Relaxed structures from a DFT study of Ag at the Σ11 (113)[1-10] symmetric tilt grain boundary in fcc Ir

They can include metastable forms and reference structures, such as a clean host or a free molecule. Learned potentials proposed many of the starting structures, and made any amorphous part.

A bicrystal and its third vector (AgIr153), relaxed in r2SCAN:
154
Lattice="9.5158 -4.5086 0.0001 0 9.0173 -0.0001 0.0003 -0.0002 25.7767" pbc="T T T"
Ir 7.478 -2.275 0
Ir 0.682 2.234 0
Ir 3.399 2.237 0
Ir 6.116 2.234 0
Ir 8.836 2.234 0
Ir 2.039 6.746 0
Ir 4.759 6.746 0
Ir 2.04 0.206 1.291
Ir 4.759 0.206 1.291
Ir 7.478 0.207 1.29
Ir 0.681 4.716 1.289
Ir 3.399 4.716 1.291
Ir 6.118 4.716 1.289
Ir 8.837 4.715 1.29
Ir 6.119 -1.835 2.342
Ir 8.837 -1.834 2.343
Ir 2.04 2.674 2.34
Ir 4.759 2.674 2.34
Ir 7.478 2.674 2.343
Ir 0.68 7.182 2.342
Ir 3.399 7.182 2.34
Ir 0.679 0.623 3.555
Ir 3.399 0.622 3.555
Ir 6.12 0.623 3.555
Ir 8.838 0.623 3.553
Ir 2.04 5.131 3.556
Ir 4.759 5.131 3.556
Ir 7.477 5.132 3.553
Ir 4.759 -1.437 4.694
Ir 7.479 -1.435 4.696
Ir 0.681 3.074 4.696
Ir 3.399 3.072 4.696
Ir 6.117 3.074 4.696
Ir 8.836 3.074 4.696
Ir 2.039 7.581 4.694
Ir 8.841 -3.481 5.87
Ir 2.039 1.026 5.86
Ir 4.76 1.026 5.86
Ir 7.474 1.028 5.87
Ir 0.68 5.535 5.863
Ir 3.399 5.535 5.865
Ir 6.119 5.535 5.863
Ir 3.399 -1.026 7.015
Ir 6.118 -1.024 7.011
Ir 8.835 -1.022 7.018
Ir 2.041 3.484 7.019
Ir 4.758 3.484 7.019
Ir 7.479 3.487 7.018
Ir 0.68 7.993 7.011
Ir 7.478 -3.07 8.183
Ir 0.675 1.44 8.181
Ir 3.399 1.436 8.179
Ir 6.124 1.44 8.181
Ir 8.837 1.439 8.183
Ir 2.038 5.946 8.182
Ir 4.761 5.946 8.182
Ir 2.042 -0.617 9.322
Ir 4.757 -0.617 9.322
Ir 7.472 -0.627 9.333
Ir 0.681 3.892 9.329
Ir 3.399 3.884 9.345
Ir 6.118 3.892 9.329
Ir 8.843 3.882 9.333
Ir 6.121 -2.665 10.537
Ir 8.84 -2.666 10.54
Ir 2.022 1.833 10.5
Ir 4.777 1.833 10.5
Ir 7.474 1.843 10.54
Ir 3.399 6.333 10.532
Ir 0.678 6.352 10.536
Ir 3.399 -0.252 11.586
Ir 0.694 -0.19 11.596
Ir 6.105 -0.19 11.596
Ir 8.834 -0.202 11.595
Ir 2.03 4.332 11.596
Ir 4.769 4.332 11.596
Ir 7.48 4.306 11.595
Ir 4.775 -2.235 12.888
Ir 7.481 -2.234 12.888
Ag 3.399 2.209 12.888
Ir 0.627 2.283 12.888
Ir 6.172 2.282 12.888
Ir 8.834 2.274 12.888
Ir 2.024 6.782 12.888
Ir 3.4 -0.252 14.191
Ir 0.694 -0.191 14.18
Ir 6.105 -0.191 14.18
Ir 8.834 -0.203 14.181
Ir 2.031 4.332 14.18
Ir 4.769 4.332 14.18
Ir 7.481 4.306 14.181
Ir 6.121 -2.665 15.239
Ir 8.84 -2.666 15.236
Ir 7.475 1.843 15.236
Ir 3.4 6.333 15.244
Ir 0.678 6.352 15.239
Ir 2.022 1.833 15.276
Ir 4.777 1.833 15.276
Ir 7.472 -0.627 16.443
Ir 0.681 3.892 16.447
Ir 3.4 3.884 16.43
Ir 6.118 3.892 16.447
Ir 8.843 3.882 16.443
Ir 2.042 -0.617 16.454
Ir 4.757 -0.617 16.454
Ir 7.478 -3.07 17.593
Ir 0.675 1.44 17.595
Ir 3.4 1.436 17.597
Ir 6.124 1.44 17.595
Ir 8.837 1.438 17.593
Ir 2.038 5.946 17.594
Ir 4.761 5.946 17.594
Ir 3.4 -1.027 18.761
Ir 6.118 -1.025 18.765
Ir 8.836 -1.022 18.758
Ir 2.041 3.484 18.757
Ir 4.758 3.484 18.757
Ir 7.479 3.486 18.758
Ir 0.681 7.993 18.764
Ir 8.841 -3.481 19.906
Ir 2.039 1.026 19.916
Ir 4.76 1.026 19.916
Ir 7.474 1.027 19.906
Ir 0.68 5.535 19.913
Ir 3.4 5.535 19.911
Ir 6.119 5.535 19.913
Ir 4.76 -1.437 21.082
Ir 7.479 -1.435 21.08
Ir 0.682 3.074 21.08
Ir 3.4 3.071 21.08
Ir 6.118 3.074 21.08
Ir 8.836 3.073 21.08
Ir 2.04 7.58 21.082
Ir 0.679 0.623 22.221
Ir 3.4 0.622 22.221
Ir 6.12 0.623 22.221
Ir 8.838 0.623 22.223
Ir 2.04 5.13 22.22
Ir 4.759 5.13 22.22
Ir 7.477 5.131 22.223
Ir 6.119 -1.836 23.434
Ir 8.837 -1.835 23.433
Ir 2.04 2.674 23.436
Ir 4.759 2.674 23.436
Ir 7.478 2.674 23.433
Ir 0.68 7.182 23.433
Ir 3.4 7.181 23.436
Ir 2.04 0.206 24.485
Ir 4.759 0.206 24.485
Ir 7.478 0.206 24.486
Ir 0.681 4.715 24.487
Ir 3.4 4.716 24.485
Ir 6.118 4.715 24.487
Ir 8.837 4.715 24.486

A bicrystal and its third vector (AgIr65), relaxed in r2SCAN:
66
Lattice="4.0782 -4.5086 0 4.0782 4.5086 0 -0.0001 -0.0001 25.8001" pbc="T T T"
Ir 4.758 -2.277 0
Ir 3.399 2.231 0
Ir 6.119 2.232 0
Ir 2.04 0.206 1.29
Ir 4.759 0.206 1.29
Ir 7.478 0.206 1.291
Ir 3.4 -1.836 2.343
Ir 6.119 -1.835 2.344
Ir 4.758 2.674 2.344
Ir 0.68 0.621 3.554
Ir 3.399 0.621 3.556
Ir 6.119 0.621 3.554
Ir 2.04 -1.436 4.696
Ir 4.759 -1.436 4.696
Ir 3.4 3.074 4.695
Ir 3.4 -3.482 5.879
Ir 2.04 1.026 5.862
Ir 4.76 1.026 5.862
Ir 3.4 -1.024 7.013
Ir 6.121 -1.023 7.017
Ir 4.756 3.485 7.017
Ir 4.755 -3.068 8.178
Ir 3.4 1.433 8.181
Ir 6.122 1.441 8.178
Ir 2.041 -0.612 9.329
Ir 4.758 -0.612 9.329
Ir 7.478 -0.637 9.358
Ir 3.4 -2.68 10.536
Ir 2.026 1.84 10.5
Ir 4.774 1.84 10.5
Ir 0.696 -0.163 11.604
Ir 3.4 -0.247 11.593
Ir 6.103 -0.163 11.604
Ir 2.082 -2.227 12.9
Ir 4.717 -2.227 12.901
Ag 3.399 2.217 12.9
Ir 0.696 -0.163 14.197
Ir 3.399 -0.247 14.208
Ir 6.103 -0.163 14.197
Ir 3.399 -2.68 15.265
Ir 2.025 1.84 15.301
Ir 4.773 1.84 15.301
Ir 7.478 -0.638 16.443
Ir 2.041 -0.612 16.472
Ir 4.758 -0.612 16.472
Ir 4.755 -3.068 17.623
Ir 3.399 1.433 17.62
Ir 6.122 1.441 17.623
Ir 3.399 -1.024 18.788
Ir 6.121 -1.024 18.784
Ir 4.756 3.485 18.784
Ir 3.399 -3.482 19.922
Ir 2.039 1.026 19.939
Ir 4.759 1.026 19.939
Ir 2.04 -1.436 21.105
Ir 4.759 -1.436 21.105
Ir 3.399 3.073 21.106
Ir 0.68 0.621 22.247
Ir 3.399 0.621 22.245
Ir 6.119 0.621 22.247
Ir 3.399 -1.836 23.458
Ir 6.119 -1.835 23.457
Ir 4.758 2.673 23.457
Ir 2.04 0.206 24.511
Ir 4.759 0.206 24.511
Ir 7.478 0.206 24.51

A bicrystal and its third vector (AgIr21), relaxed in r2SCAN:
{"group": "C2", "cell": {"a": 2.719, "b": 9.017, "c": 25.88, "beta": 90.0}, "sites": [["Ag", "2a", 0, 0.4996, 0], ["Ir", "2b", 0, 0.4971, 0.5], ["Ir", "4c", 0.0001, 0.0462, 0.5907], ["Ir", "4c", 0.0001, 0.7726, 0.5497], ["Ir", "4c", 0.0001, 0.3184, 0.6372], ["Ir", "4c", 0.0001, 0.8631, 0.7269], ["Ir", "4c", 0.0002, 0.5904, 0.6814], ["Ir", "4c", 0.0002, 0.1358, 0.771], ["Ir", "4c", 0.0002, 0.4083, 0.8154], ["Ir", "4c", 0.0002, 0.9528, 0.9042], ["Ir", "4c", 0.0002, 0.6798, 0.8621], ["Ir", "4c", 0.0002, 0.2315, 0.9494]]}
